Relaxed crystal structures

Cu4Te3S (Pmn21), relaxed in HSE06:
{"group": "Pmn2_1", "cell": {"a": 7.96, "b": 6.278, "c": 7.461}, "sites": [["Cu", "2a", 0, 0.051, 0], ["Cu", "2a", 0, 0.6307, 0.4078], ["Cu", "4b", 0.222, 0.6068, 0.9498], ["Te", "2a", 0, 0.0548, 0.6466], ["Te", "4b", 0.2518, 0.7343, 0.632], ["S", "2a", 0, 0.7103, 0.1124]]}

Cu2ZnGeSe2S2 (Pmn21), relaxed in HSE06:
{"group": "Pmn2_1", "cell": {"a": 7.722, "b": 6.708, "c": 6.335}, "sites": [["Cu", "4b", 0.2486, 0.1901, 0], ["Zn", "2a", 0, 0.3554, 0.4864], ["Ge", "2a", 0, 0.6631, 0.9898], ["Se", "4b", 0.2462, 0.8365, 0.1166], ["S", "2a", 0, 0.3499, 0.1129], ["S", "2a", 0, 0.6755, 0.6338]]}
